Relaxed point defects in Ti9SnO20 (C2/m)

Each is one defect in a periodic cell, named by the atoms that it adds and removes. Nearby atoms may have rearranged, and its site needn't be the most stable one. Unless it was free, the lattice is the bulk crystal's, which may come from another functional.

Ru in place of one Ti atom (O60RuSn3Ti26, atomic moments summing to 1.9 μB), loosely relaxed in r2SCAN:
90
Lattice="0.5487 -6.5214 -7.1676 -6.2471 3.2607 -7.1813 7.3444 3.2607 -7.1539" pbc="T T T"
O 2.359 -0.01 -19.711
Sn 1.358 -0.004 -17.927
O 2.721 -1.314 -17.17
O 2.717 1.311 -17.169
O 0.757 3.254 -16.812
Ru 4.032 0.001 -16.466
O 0.377 0.002 -16.132
O -1.497 -1.982 -15.765
Ti -1.542 -0.008 -15.751
O 5.352 -1.34 -15.73
Ti -0.188 3.255 -15.036
O 3.061 -0.003 -14.766
O 1.101 -1.985 -14.336
Ti 1.054 0.006 -14.326
O 1.105 1.985 -14.337
O 1.099 4.523 -14.339
O 5.973 -3.284 -13.913
O -0.82 0 -13.928
Ti 2.392 -3.261 -13.629
Ti 2.388 3.274 -13.617
O -1.177 -3.259 -13.32
O 5.619 0.003 -13.322
O -1.171 3.26 -13.336
Ti -3.084 -3.245 -12.963
O 3.689 -1.99 -12.903
O -3.103 -1.279 -12.911
Ti 3.753 0.002 -12.89
O -3.102 1.277 -12.917
O 3.689 1.989 -12.901
O 1.816 -0.002 -12.558
Ti 4.941 -3.272 -12.186
Ti -1.883 -0.007 -12.185
O 1.437 -3.263 -11.861
O 1.434 3.264 -11.864
Ti -0.491 -3.259 -11.473
O 6.239 -1.949 -11.51
O -0.548 -1.307 -11.515
Ti 6.335 -0.004 -11.464
O -0.55 1.314 -11.516
Ti -0.493 3.251 -11.461
O -0.562 5.206 -11.511
O -2.404 -3.261 -11.058
O 4.384 -0.006 -11.075
O -2.417 3.261 -11.084
Sn 0.822 0.001 -10.763
O 4.055 -3.263 -10.417
O -2.739 0.007 -10.429
O 4.057 3.255 -10.415
O 2.191 -5.21 -9.986
Ti 2.128 -3.262 -10.043
O 2.192 -1.313 -9.997
Ti -4.664 0.011 -10.035
O 2.201 1.305 -10.002
O -4.599 1.951 -10
Ti 2.133 3.249 -10.04
O 0.206 -3.257 -9.636
O 0.207 3.262 -9.637
Ti 3.49 -0.018 -9.297
Ti -3.297 3.274 -9.332
O -0.153 0.023 -8.966
O -1.993 -1.924 -8.575
O 4.751 -1.284 -8.588
Ti -2.081 0.029 -8.57
O 4.755 1.255 -8.597
O -2.042 2.004 -8.6
Ti 4.709 3.22 -8.566
O 2.814 -3.262 -8.173
O -3.975 0.002 -8.188
O 2.817 3.252 -8.177
Ti -0.813 -3.266 -7.937
Ti -0.733 3.26 -7.87
O 2.478 0.004 -7.577
O -4.316 3.261 -7.581
Ti 0.531 -6.497 -7.169
O 0.555 -4.537 -7.161
O 0.558 -1.981 -7.163
Ti 0.54 -0.019 -7.17
O 0.546 1.999 -7.163
O -1.367 0.015 -6.758
Ti 1.798 -3.256 -6.49
Ti 3.177 -0.015 -5.771
O -3.652 1.272 -5.745
O 3.138 1.986 -5.736
O 1.265 0.002 -5.371
Ti -2.401 0.003 -5.026
O 0.891 -3.262 -4.697
O -1.097 -1.313 -4.349
O -1.099 1.307 -4.339
Sn 0.276 -0.001 -3.584
O -0.707 -0.019 -1.797

Ru in place of one Ti atom (O60RuSn3Ti26, charge +2, atomic moments summing to 1.9 μB), loosely relaxed in r2SCAN:
90
Lattice="0.5487 -6.5214 -7.1676 -6.2471 3.2607 -7.1813 7.3444 3.2607 -7.1539" pbc="T T T"
O 2.357 -0.003 -19.705
Sn 1.361 -0.001 -17.928
O 2.772 -1.294 -17.148
O 2.771 1.289 -17.141
O 0.768 3.245 -16.806
Ru 4.054 -0.001 -16.455
O 0.39 0.001 -16.138
O -1.494 -1.981 -15.768
O 5.273 -1.28 -15.771
Ti -1.555 -0.001 -15.816
Ti -0.18 3.252 -15.03
O 3.086 -0.003 -14.816
O 1.102 -1.983 -14.337
Ti 0.984 0 -14.305
O 1.11 1.982 -14.337
O 1.092 4.529 -14.34
O 5.962 -3.26 -13.917
O -0.831 0.001 -13.928
Ti 2.412 -3.242 -13.643
Ti 2.401 3.257 -13.619
O -1.184 -3.256 -13.31
O 5.62 0.001 -13.334
O -1.175 3.258 -13.334
Ti -3.103 -3.266 -13.022
O 3.684 -1.984 -12.914
O -3.101 -1.28 -12.903
O -3.105 1.272 -12.913
O 3.681 1.982 -12.911
Ti 3.756 0.004 -12.819
O 1.824 -0.006 -12.57
Ti 4.951 -3.27 -12.195
Ti -1.853 -0.005 -12.176
O 1.43 -3.262 -11.855
O 1.437 3.272 -11.862
Ti -0.465 -3.263 -11.495
O 6.244 -1.947 -11.506
O -0.556 -1.315 -11.515
Ti 6.352 -0.007 -11.451
O -0.545 1.311 -11.514
Ti -0.483 3.256 -11.477
O -0.556 5.211 -11.518
O 4.392 -0.008 -11.072
O -2.417 3.263 -11.087
O -2.424 -3.261 -11.015
Sn 0.826 -0.007 -10.766
O 4.056 -3.26 -10.421
O -2.736 0.004 -10.428
O 4.056 3.255 -10.417
O 2.19 -5.209 -9.989
Ti 2.087 -3.261 -10.026
O 2.195 -1.312 -9.999
Ti -4.661 0.059 -10.03
O 2.198 1.303 -10.004
O -4.603 1.954 -10.001
Ti 2.116 3.205 -10.041
O 0.198 -3.261 -9.625
O 0.212 3.273 -9.636
Ti -3.299 3.308 -9.326
Ti 3.469 -0.051 -9.243
O -0.165 -0.008 -8.971
O -2.071 -1.98 -8.616
O 4.754 -1.28 -8.589
Ti -2.078 0.064 -8.601
O 4.753 1.26 -8.598
O -2.044 1.998 -8.601
Ti 4.7 3.184 -8.628
O 2.819 -3.265 -8.171
O -3.974 0.001 -8.187
O 2.813 3.255 -8.181
Ti -0.728 3.261 -7.871
Ti -0.693 -3.265 -7.831
O 2.47 -0.002 -7.576
O -4.32 3.266 -7.59
O 0.543 -4.532 -7.163
O 0.55 -1.993 -7.165
Ti 0.537 0.012 -7.168
O 0.539 1.992 -7.168
Ti 7.271 3.248 -7.138
O -1.377 -0.008 -6.769
Ti 1.877 -3.257 -6.452
Ti 3.177 0.011 -5.737
O -3.649 1.277 -5.742
O 3.136 1.99 -5.737
O 1.257 -0.002 -5.374
Ti -2.376 -0.001 -5.063
O 0.902 -3.272 -4.69
O -1.1 -1.315 -4.345
O -1.114 1.312 -4.345
Sn 0.269 0.004 -3.584
O -0.721 0.012 -1.799

Ru in place of one Ti atom (O60RuSn3Ti26, charge +4), loosely relaxed in r2SCAN:
90
Lattice="0.5487 -6.5214 -7.1676 -6.2471 3.2607 -7.1813 7.3444 3.2607 -7.1539" pbc="T T T"
O 2.367 0.002 -19.686
Sn 1.362 0.004 -17.922
O 2.817 -1.277 -17.128
O 2.806 1.281 -17.137
O 0.769 3.239 -16.803
Ru 4.05 -0.002 -16.429
O 0.412 -0.007 -16.13
O -1.489 -1.972 -15.761
O 5.219 -1.272 -15.81
Ti -1.547 -0.001 -15.813
Ti -0.17 3.229 -14.992
O 3.101 0.02 -14.849
O 1.11 -1.978 -14.325
Ti 0.965 0.004 -14.274
O 1.115 1.98 -14.326
O 1.09 4.53 -14.331
O 5.955 -3.251 -13.925
O -0.832 0.006 -13.924
Ti 2.425 -3.24 -13.646
Ti 2.411 3.256 -13.596
O 5.598 0.006 -13.358
O -1.182 -3.252 -13.306
O -1.173 3.255 -13.326
Ti -3.089 -3.272 -13.018
O 3.681 -1.98 -12.913
O -3.094 -1.28 -12.893
O -3.106 1.275 -12.894
O 3.68 1.984 -12.896
Ti 3.765 0.004 -12.776
O 1.823 -0.005 -12.561
Ti 4.96 -3.255 -12.2
Ti -1.852 0.005 -12.126
O 1.426 -3.264 -11.841
O 1.441 3.28 -11.849
Ti -0.439 -3.265 -11.494
O 6.245 -1.944 -11.504
O -0.567 -1.318 -11.507
O -0.547 1.317 -11.503
Ti -0.469 3.274 -11.454
O -0.553 5.217 -11.519
Ti 6.384 -0.007 -11.441
O 4.394 -0.013 -11.06
O -2.42 3.276 -11.078
O -2.448 -3.272 -10.983
Sn 0.819 -0.011 -10.759
O 4.044 -3.256 -10.42
O -2.74 0.006 -10.409
O 4.058 3.256 -10.41
O 2.179 -5.205 -9.977
Ti 2.102 -3.264 -10.016
O 2.186 -1.314 -9.99
Ti -4.666 0.09 -9.982
O 2.2 1.293 -9.993
O -4.603 1.968 -9.987
Ti 2.132 3.162 -10.038
O 0.17 -3.26 -9.616
O 0.223 3.29 -9.628
Ti -3.285 3.335 -9.34
Ti 3.465 -0.087 -9.225
O -0.176 -0.012 -8.962
O -2.129 -1.974 -8.671
O 4.763 -1.289 -8.583
Ti -2.064 0.134 -8.555
O 4.751 1.243 -8.591
O -2.049 2.019 -8.593
Ti 4.723 3.113 -8.598
O 2.826 -3.263 -8.163
O -3.972 0.005 -8.171
O 2.817 3.262 -8.177
Ti -0.713 3.288 -7.85
Ti -0.632 -3.26 -7.8
O 2.472 -0.011 -7.571
O -4.331 3.268 -7.578
O 0.543 -4.532 -7.156
O 0.553 -1.993 -7.153
Ti 0.543 0.029 -7.155
O 0.543 1.995 -7.168
Ti 7.302 3.23 -7.135
O -1.378 -0.015 -6.762
Ti 1.917 -3.26 -6.426
Ti 3.18 0.023 -5.728
O -3.646 1.278 -5.733
O 3.139 1.992 -5.738
O 1.257 0.002 -5.367
Ti -2.381 -0.007 -5.032
O 0.911 -3.276 -4.675
O -1.101 -1.321 -4.337
O -1.122 1.318 -4.34
Sn 0.262 0.009 -3.584
O -0.724 0.016 -1.791

Ru in place of one Ti atom (O60RuSn3Ti26, charge -3, atomic moments summing to 0.9 μB), loosely relaxed in r2SCAN:
90
Lattice="0.5487 -6.5214 -7.1676 -6.2471 3.2607 -7.1813 7.3444 3.2607 -7.1539" pbc="T T T"
O 2.382 -0.003 -19.593
Sn 1.349 -0.005 -17.873
O 2.743 -1.308 -17.134
O 2.735 1.317 -17.134
O 0.758 3.263 -16.815
Ti 4.057 0.003 -16.48
O 0.37 0.012 -16.116
O -1.478 -1.982 -15.776
O 5.296 -1.279 -15.755
Ti -1.58 -0.009 -15.756
Ti -0.157 3.236 -15.035
O 3.029 -0.003 -14.738
O 1.105 -1.985 -14.352
Ti 1.057 -0.006 -14.306
O 1.119 1.973 -14.348
O 1.072 4.503 -14.341
O 5.886 -3.249 -13.87
O -0.832 0.001 -13.919
Ti 2.409 -3.247 -13.661
Ti 2.36 3.303 -13.598
O -1.163 -3.25 -13.341
O 5.62 -0.022 -13.312
O -1.16 3.256 -13.328
Ti -3.187 -3.234 -12.973
Ti 3.741 0.03 -12.974
O 3.658 -1.984 -12.88
O -3.103 -1.272 -12.925
O -3.081 1.293 -12.923
O 3.691 1.978 -12.906
O 1.804 -0.001 -12.536
Ti 4.954 -3.246 -12.203
Ti -1.882 0.014 -12.194
O 1.425 -3.255 -11.871
O 1.446 3.268 -11.86
Ti -0.54 -3.246 -11.524
O 6.242 -1.945 -11.476
O -0.546 -1.302 -11.513
Ti 6.306 0.005 -11.463
O -0.548 1.316 -11.509
O -0.559 5.21 -11.491
Ti -0.461 3.267 -11.421
O -2.41 -3.257 -11.076
O 4.393 0.008 -11.071
O -2.399 3.267 -11.105
Sn 0.825 0.005 -10.757
O 4.05 -3.259 -10.405
O -2.743 -0.003 -10.439
O 4.06 3.263 -10.438
Ti 2.116 -3.252 -10.089
O 2.21 -5.204 -10.018
O 2.195 -1.308 -10.003
Ti -4.656 0.009 -10.047
O 2.196 1.309 -9.998
O -4.592 1.953 -10.033
Ti 2.196 3.258 -9.999
O 0.205 -3.265 -9.649
O 0.224 3.261 -9.639
Ti 3.529 0.003 -9.316
Ti -3.308 3.262 -9.301
O -0.153 0.008 -8.976
O -2.037 -1.973 -8.606
O 4.732 -1.284 -8.586
O 4.754 1.276 -8.585
O -2.009 1.99 -8.63
Ti -2.088 -0.019 -8.534
Ti 4.838 3.239 -8.531
O 2.809 -3.249 -8.182
O -3.97 0.024 -8.197
O 2.813 3.255 -8.171
Ti -0.715 -3.298 -7.922
Ti -0.754 3.245 -7.856
O 2.482 0.004 -7.592
O -4.239 3.253 -7.638
O 0.583 -4.499 -7.165
O 0.53 -1.969 -7.162
Ti 0.597 0 -7.207
O 0.545 1.991 -7.16
O -1.378 0.01 -6.773
Ti 1.805 -3.239 -6.473
O -3.648 1.283 -5.757
Ti 3.23 0.014 -5.746
O 3.126 1.989 -5.734
O 1.279 -0.005 -5.396
Ti -2.408 0.008 -5.033
O 0.891 -3.259 -4.694
O -1.086 -1.31 -4.378
O -1.094 1.315 -4.378
Sn 0.301 0.01 -3.639
O -0.733 0.008 -1.921
Ru -0.001 0.002 -0.005

Ru in place of one Ti atom (O60RuSn3Ti26, charge -1, atomic moments summing to 1 μB), loosely relaxed in r2SCAN:
90
Lattice="0.5487 -6.5214 -7.1676 -6.2471 3.2607 -7.1813 7.3444 3.2607 -7.1539" pbc="T T T"
O 2.363 -0.023 -19.697
Sn 1.38 -0.006 -17.904
O 2.746 -1.317 -17.151
O 2.746 1.31 -17.157
O 0.76 3.255 -16.8
Ti 4.118 -0.016 -16.449
O 0.376 0 -16.127
O -1.506 -1.977 -15.765
O 5.251 -1.361 -15.775
Ti -1.541 -0.003 -15.709
Ti -0.197 3.248 -15.052
O 3.026 0.003 -14.741
O 1.1 -1.979 -14.335
Ti 1.096 0.005 -14.329
O 1.097 1.98 -14.332
O 1.091 4.51 -14.333
O 5.97 -3.287 -13.91
O -0.83 0.002 -13.924
Ti 2.399 -3.257 -13.632
Ti 2.384 3.269 -13.613
O -1.176 -3.259 -13.329
O 5.609 -0.011 -13.293
O -1.174 3.266 -13.33
Ti -3.083 -3.228 -12.946
O 3.692 -1.991 -12.901
O -3.109 -1.279 -12.91
Ti 3.723 0.009 -12.941
O -3.111 1.284 -12.92
O 3.689 1.985 -12.906
O 1.798 -0.009 -12.537
Ti 4.947 -3.268 -12.156
Ti -1.907 0.008 -12.19
O 1.434 -3.258 -11.86
O 1.432 3.258 -11.865
Ti -0.489 -3.243 -11.489
O 6.255 -1.956 -11.493
O -0.56 -1.306 -11.513
Ti 6.295 -0.005 -11.465
O -0.556 1.315 -11.516
Ti -0.509 3.25 -11.469
O -0.548 5.21 -11.501
O -2.405 -3.262 -11.074
O 4.382 -0.004 -11.077
O -2.415 3.266 -11.081
Sn 0.807 0.001 -10.753
O 4.055 -3.255 -10.412
O -2.745 0.021 -10.435
O 4.047 3.237 -10.422
O 2.188 -5.209 -9.981
Ti 2.137 -3.266 -10.045
O 2.187 -1.306 -9.989
Ti -4.68 -0.027 -10.048
O 2.19 1.304 -10
O -4.601 1.951 -10.008
Ti 2.127 3.276 -10.04
O 0.207 -3.252 -9.644
O 0.203 3.262 -9.636
Ti 3.478 0.003 -9.31
Ti -3.305 3.249 -9.333
O -0.171 0.029 -8.963
O -2.082 -1.917 -8.612
O 4.741 -1.282 -8.585
Ti -2.101 0.01 -8.564
O 4.758 1.254 -8.596
O -2.042 2.009 -8.6
Ti 4.709 3.241 -8.54
O 2.804 -3.262 -8.172
O -3.993 0.019 -8.188
O 2.801 3.231 -8.172
Ru -0.754 -3.258 -7.885
Ti -0.741 3.273 -7.882
O 2.485 0.03 -7.573
O -4.315 3.243 -7.578
Ti 0.512 0.021 -7.166
O 0.538 2.015 -7.157
Ti 7.335 3.248 -7.159
O 0.575 -4.597 -7.147
O 0.592 -1.905 -7.139
O -1.381 0.024 -6.759
Ti 1.749 -3.242 -6.502
Ti 3.165 -0.008 -5.79
O -3.66 1.267 -5.738
O 3.142 1.995 -5.725
O 1.268 0.028 -5.364
Ti -2.415 0.015 -4.998
O 0.883 -3.262 -4.705
O -1.096 -1.31 -4.348
O -1.103 1.307 -4.339
Sn 0.274 0 -3.581
O -0.715 -0.02 -1.794

Ru in place of one Ti atom (O60RuSn3Ti26, charge +3, atomic moments summing to 1 μB), loosely relaxed in r2SCAN:
90
Lattice="0.5487 -6.5214 -7.1676 -6.2471 3.2607 -7.1813 7.3444 3.2607 -7.1539" pbc="T T T"
O 2.374 -0.006 -19.704
Sn 1.37 -0.001 -17.929
O 2.8 -1.285 -17.153
O 2.796 1.283 -17.146
O 0.781 3.242 -16.808
Ru 4.059 0 -16.451
O 0.408 0 -16.134
O -1.482 -1.977 -15.77
O 5.273 -1.263 -15.791
Ti -1.54 0.001 -15.831
Ti -0.165 3.243 -15.021
O 3.117 -0.002 -14.86
O 1.115 -1.981 -14.337
Ti 0.967 -0.002 -14.289
O 1.122 1.979 -14.337
O 1.1 4.529 -14.342
O 5.964 -3.253 -13.926
O -0.824 0.002 -13.927
Ti 2.435 -3.241 -13.665
Ti 2.412 3.253 -13.618
O -1.178 -3.257 -13.312
O 5.614 0 -13.346
O -1.167 3.256 -13.337
Ti -3.096 -3.273 -13.062
O 3.69 -1.982 -12.919
O -3.087 -1.285 -12.897
O -3.096 1.271 -12.908
O 3.687 1.98 -12.912
Ti 3.765 0.001 -12.79
O 1.832 -0.009 -12.572
Ti 4.956 -3.266 -12.193
Ti -1.853 -0.002 -12.15
O 1.437 -3.264 -11.852
O 1.448 3.277 -11.863
Ti -0.417 -3.264 -11.525
O 6.254 -1.947 -11.508
O -0.557 -1.322 -11.512
Ti 6.381 -0.011 -11.45
O -0.536 1.312 -11.515
Ti -0.466 3.259 -11.485
O -0.548 5.213 -11.523
O 4.399 -0.01 -11.071
O -2.408 3.267 -11.09
O -2.441 -3.261 -10.969
Sn 0.829 -0.011 -10.768
O 4.058 -3.257 -10.423
O -2.727 0.006 -10.42
O 4.063 3.254 -10.42
O 2.193 -5.207 -9.99
Ti 2.091 -3.26 -10.001
O 2.2 -1.313 -9.999
Ti -4.652 0.083 -10.011
O 2.204 1.298 -10.006
O -4.595 1.963 -10
Ti 2.125 3.181 -10.047
O 0.192 -3.261 -9.628
O 0.226 3.281 -9.639
Ti -3.277 3.329 -9.35
Ti 3.471 -0.066 -9.232
O -0.163 -0.016 -8.97
O -2.074 -1.998 -8.636
O 4.764 -1.282 -8.59
Ti -2.063 0.106 -8.589
O 4.763 1.252 -8.601
O -2.035 2.009 -8.604
Ti 4.713 3.149 -8.639
O 2.832 -3.265 -8.171
O -3.96 0.001 -8.185
O 2.824 3.257 -8.187
Ti -0.707 3.271 -7.871
Ti -0.656 -3.266 -7.809
O 2.478 -0.004 -7.578
O -4.315 3.266 -7.598
O 0.558 -4.534 -7.158
O 0.567 -1.994 -7.159
Ti 0.545 0.014 -7.163
O 0.548 1.992 -7.172
Ti 7.267 3.242 -7.131
O -1.37 -0.016 -6.771
Ti 1.903 -3.26 -6.44
Ti 3.183 0.015 -5.737
O -3.638 1.276 -5.742
O 3.145 1.992 -5.74
O 1.265 0.002 -5.373
Ti -2.369 -0.007 -5.061
O 0.917 -3.276 -4.684
O -1.091 -1.321 -4.347
O -1.118 1.318 -4.344
Sn 0.268 0.007 -3.589
O -0.718 0.018 -1.798

Ru in place of one Ti atom (O60RuSn3Ti26, charge +1, atomic moments summing to 2.9 μB), loosely relaxed in r2SCAN:
90
Lattice="0.5487 -6.5214 -7.1676 -6.2471 3.2607 -7.1813 7.3444 3.2607 -7.1539" pbc="T T T"
O 2.357 -0.003 -19.706
Sn 1.357 -0.002 -17.929
O 2.754 -1.296 -17.153
O 2.751 1.294 -17.15
O 0.763 3.249 -16.806
Ru 4.04 0 -16.458
O 0.386 0 -16.136
O -1.495 -1.986 -15.766
O 5.294 -1.278 -15.758
Ti -1.555 -0.006 -15.778
Ti -0.179 3.254 -15.028
O 3.048 -0.002 -14.761
O 1.095 -1.988 -14.332
Ti 1.034 0.005 -14.321
O 1.099 1.989 -14.332
O 1.095 4.532 -14.34
O 5.969 -3.262 -13.919
O -0.825 0.002 -13.931
Ti 2.398 -3.249 -13.625
Ti 2.401 3.264 -13.615
O -1.178 -3.259 -13.318
O 5.619 0.002 -13.325
O -1.174 3.261 -13.333
Ti -3.088 -3.26 -12.978
O 3.685 -1.988 -12.902
O -3.102 -1.274 -12.913
Ti 3.744 0.004 -12.887
O -3.103 1.274 -12.914
O 3.683 1.987 -12.899
O 1.816 -0.002 -12.557
Ti 4.947 -3.27 -12.195
Ti -1.848 -0.009 -12.185
O 1.438 -3.264 -11.86
O 1.436 3.272 -11.86
Ti -0.504 -3.267 -11.467
O 6.241 -1.947 -11.506
O -0.547 -1.309 -11.519
Ti 6.326 -0.006 -11.453
O -0.547 1.313 -11.514
Ti -0.494 3.256 -11.464
O -0.557 5.21 -11.517
O -2.41 -3.261 -11.072
O 4.386 -0.004 -11.073
O -2.417 3.261 -11.085
Sn 0.826 -0.003 -10.76
O 4.06 -3.262 -10.417
O -2.735 0.001 -10.43
O 4.057 3.26 -10.416
Ti 2.108 -3.265 -10.054
O 2.194 -5.212 -9.989
O 2.197 -1.313 -9.997
Ti -4.664 0.042 -10.043
O 2.197 1.309 -9.999
O -4.602 1.949 -10
Ti 2.122 3.219 -10.038
O 0.205 -3.26 -9.633
O 0.21 3.27 -9.634
Ti 3.492 -0.038 -9.286
Ti -3.297 3.293 -9.324
O -0.165 -0.004 -8.971
O -2.052 -1.983 -8.604
O 4.753 -1.278 -8.59
Ti -2.088 0.045 -8.591
O 4.752 1.267 -8.595
O -2.046 1.992 -8.599
Ti 4.699 3.203 -8.596
O 2.818 -3.263 -8.171
O -3.977 -0.004 -8.186
O 2.814 3.259 -8.178
Ti -0.709 -3.266 -7.854
Ti -0.73 3.26 -7.864
O 2.474 -0.002 -7.578
O -4.322 3.265 -7.586
O 0.546 -4.529 -7.164
O 0.55 -1.993 -7.168
Ti 0.537 0.004 -7.173
O 0.543 1.989 -7.168
Ti 7.308 3.258 -7.154
O -1.374 -0.007 -6.767
Ti 1.866 -3.254 -6.458
Ti 3.176 0.003 -5.765
O -3.651 1.273 -5.75
O 3.137 1.987 -5.738
O 1.259 -0.005 -5.376
Ti -2.384 -0.002 -5.044
O 0.896 -3.269 -4.691
O -1.099 -1.314 -4.344
O -1.1 1.306 -4.349
Sn 0.275 0.001 -3.585
O -0.717 0.009 -1.801

Cr in place of one Ti atom (CrO60Sn3Ti26, charge +2), loosely relaxed in r2SCAN:
90
Lattice="0.5487 -6.5214 -7.1676 -6.2471 3.2607 -7.1813 7.3444 3.2607 -7.1539" pbc="T T T"
O 2.362 0.001 -19.704
Sn 1.402 -0.011 -17.894
O 2.844 -1.255 -17.116
O 2.857 1.226 -17.106
O 0.761 3.22 -16.809
Cr 4.218 0.024 -16.633
O 0.391 0.002 -16.124
O 5.127 -1.222 -15.866
O -1.5 -1.98 -15.763
Ti -1.496 0.008 -15.686
Ti -0.188 3.206 -15.012
O 3.019 -0.003 -14.743
O 1.093 -1.996 -14.317
Ti 1.177 -0.002 -14.329
O 1.095 1.994 -14.317
O 1.076 4.536 -14.34
O 5.938 -3.238 -13.925
O -0.835 0.002 -13.919
Ti 2.448 -3.266 -13.652
Ti 2.404 3.276 -13.612
O 5.603 -0.008 -13.361
O -1.19 -3.255 -13.314
O -1.179 3.257 -13.33
Ti -3.103 -3.261 -13.097
Ti 3.737 -0.001 -12.986
O 3.684 -1.997 -12.894
O -3.113 -1.287 -12.901
O -3.119 1.267 -12.909
O 3.669 1.994 -12.896
O 1.804 -0.008 -12.53
Ti -1.816 -0.009 -12.186
Ti 4.93 -3.25 -12.105
O 1.455 -3.271 -11.852
O 1.434 3.296 -11.85
Ti -0.359 -3.278 -11.539
O 6.267 -1.961 -11.494
O -0.562 -1.326 -11.51
O -0.559 1.317 -11.502
Ti -0.492 3.276 -11.463
O -0.539 5.22 -11.507
Ti 6.306 -0.016 -11.43
O 4.388 -0.018 -11.076
O -2.419 3.271 -11.084
O -2.429 -3.26 -11.007
Sn 0.817 0.006 -10.75
O 4.041 -3.259 -10.405
O -2.744 0.011 -10.426
O 4.06 3.247 -10.417
O 2.177 -5.212 -9.986
O 2.179 -1.31 -9.977
Ti -4.655 0.039 -10.021
O 2.195 1.318 -9.986
O -4.61 1.942 -10
Ti 2.136 3.264 -10.05
Ti 2.151 -3.254 -9.947
O 0.17 -3.267 -9.634
O 0.215 3.294 -9.631
Ti 3.5 -0.028 -9.363
Ti -3.288 3.323 -9.378
O -0.195 -0.036 -8.971
O -2.217 -2.021 -8.706
O 4.741 -1.277 -8.583
Ti -2.085 0.128 -8.589
O 4.747 1.261 -8.593
O -2.057 2.004 -8.597
Ti 4.7 3.143 -8.606
O 2.812 -3.273 -8.153
O -3.988 0 -8.181
O 2.808 3.258 -8.177
Ti -0.708 3.296 -7.869
Ti -0.655 -3.283 -7.842
O 2.457 -0.007 -7.572
O -4.342 3.268 -7.608
O 0.519 -4.53 -7.172
O 0.522 -2.008 -7.174
Ti 0.55 0.019 -7.167
O 0.53 1.984 -7.169
Ti 7.233 3.226 -7.106
O -1.396 -0.031 -6.777
Ti 1.872 -3.256 -6.38
Ti 3.168 0.01 -5.796
O -3.653 1.284 -5.743
O 3.147 1.984 -5.735
O 1.246 -0.009 -5.373
Ti -2.381 -0.014 -5.061
O 0.893 -3.298 -4.681
O -1.114 1.312 -4.356
O -1.102 -1.323 -4.348
Sn 0.26 -0.002 -3.576
O -0.748 0.04 -1.798

Cr in place of one Ti atom (CrO60Sn3Ti26, charge -2, atomic moments summing to 1.8 μB), loosely relaxed in r2SCAN:
90
Lattice="0.5487 -6.5214 -7.1676 -6.2471 3.2607 -7.1813 7.3444 3.2607 -7.1539" pbc="T T T"
O 2.357 -0.005 -19.707
Sn 1.378 -0.005 -17.913
O 2.734 -1.319 -17.165
O 2.731 1.312 -17.161
O 0.755 3.261 -16.808
Cr 4.007 -0.005 -16.458
O 0.379 0 -16.131
O -1.501 -1.992 -15.763
O 5.322 -1.295 -15.745
Ti -1.54 -0.019 -15.725
Ti -0.202 3.249 -15.048
O 3.023 -0.004 -14.746
Ti -5.677 -3.251 -14.365
O 1.09 -1.991 -14.336
Ti 1.119 0.01 -14.343
O 1.097 1.988 -14.333
O 1.096 4.529 -14.337
O 5.969 -3.264 -13.914
O -0.829 0.006 -13.927
Ti 2.37 -3.25 -13.614
Ti 2.373 3.282 -13.615
O -1.171 -3.267 -13.319
O 5.627 -0.008 -13.307
O -1.17 3.259 -13.326
Ti 3.74 0.009 -12.953
Ti -3.068 -3.236 -12.899
O 3.693 -1.989 -12.898
O -3.104 -1.271 -12.92
O -3.108 1.28 -12.914
O 3.694 1.987 -12.905
O 1.811 -0.004 -12.539
Ti 4.961 -3.256 -12.206
Ti -1.867 0.008 -12.212
O 1.443 -3.262 -11.869
O 1.434 3.255 -11.869
O 6.251 -1.952 -11.495
O -0.55 -1.308 -11.511
Ti 6.311 0 -11.457
O -0.549 1.311 -11.512
O -0.548 5.21 -11.511
Ti -0.526 -3.26 -11.431
Ti -0.503 3.26 -11.444
O -2.41 -3.26 -11.095
O 4.384 0.001 -11.074
O -2.411 3.26 -11.086
Sn 0.825 0.001 -10.757
O 4.063 -3.263 -10.419
O -2.737 -0.002 -10.434
O 4.061 3.257 -10.42
Ti 2.162 -3.268 -10.07
O 2.199 -5.212 -9.994
O 2.198 -1.311 -9.997
Ti -4.662 -0.045 -10.049
O 2.197 1.31 -9.993
O -4.599 1.944 -10.009
Ti 2.139 3.296 -10.036
O 0.219 -3.258 -9.64
O 0.205 3.258 -9.637
Ti 3.497 0.012 -9.318
Ti -3.311 3.224 -9.299
O -0.158 0.007 -8.97
O -2.025 -1.976 -8.583
O 4.75 -1.277 -8.589
Ti -2.088 -0.047 -8.575
O 4.754 1.271 -8.589
O -2.043 1.982 -8.601
Ti 4.706 3.278 -8.556
O 2.816 -3.256 -8.18
O -3.978 0.002 -8.193
O 2.818 3.263 -8.178
Ti -0.795 -3.275 -7.931
Ti -0.751 3.253 -7.862
O 2.477 -0.001 -7.575
O -4.321 3.253 -7.594
O 0.554 -4.536 -7.167
O 0.548 -1.985 -7.168
Ti 0.551 -0.007 -7.175
O 0.553 1.99 -7.168
O -1.373 0.01 -6.759
Ti 1.8 -3.247 -6.483
Ti 3.183 0.011 -5.768
O -3.657 1.272 -5.748
O 3.144 1.99 -5.735
O 1.262 0.002 -5.37
Ti -2.403 0.004 -5.039
O 0.884 -3.262 -4.701
O -1.096 -1.309 -4.348
O -1.097 1.307 -4.336
Sn 0.28 -0.002 -3.584
O -0.708 -0.006 -1.803
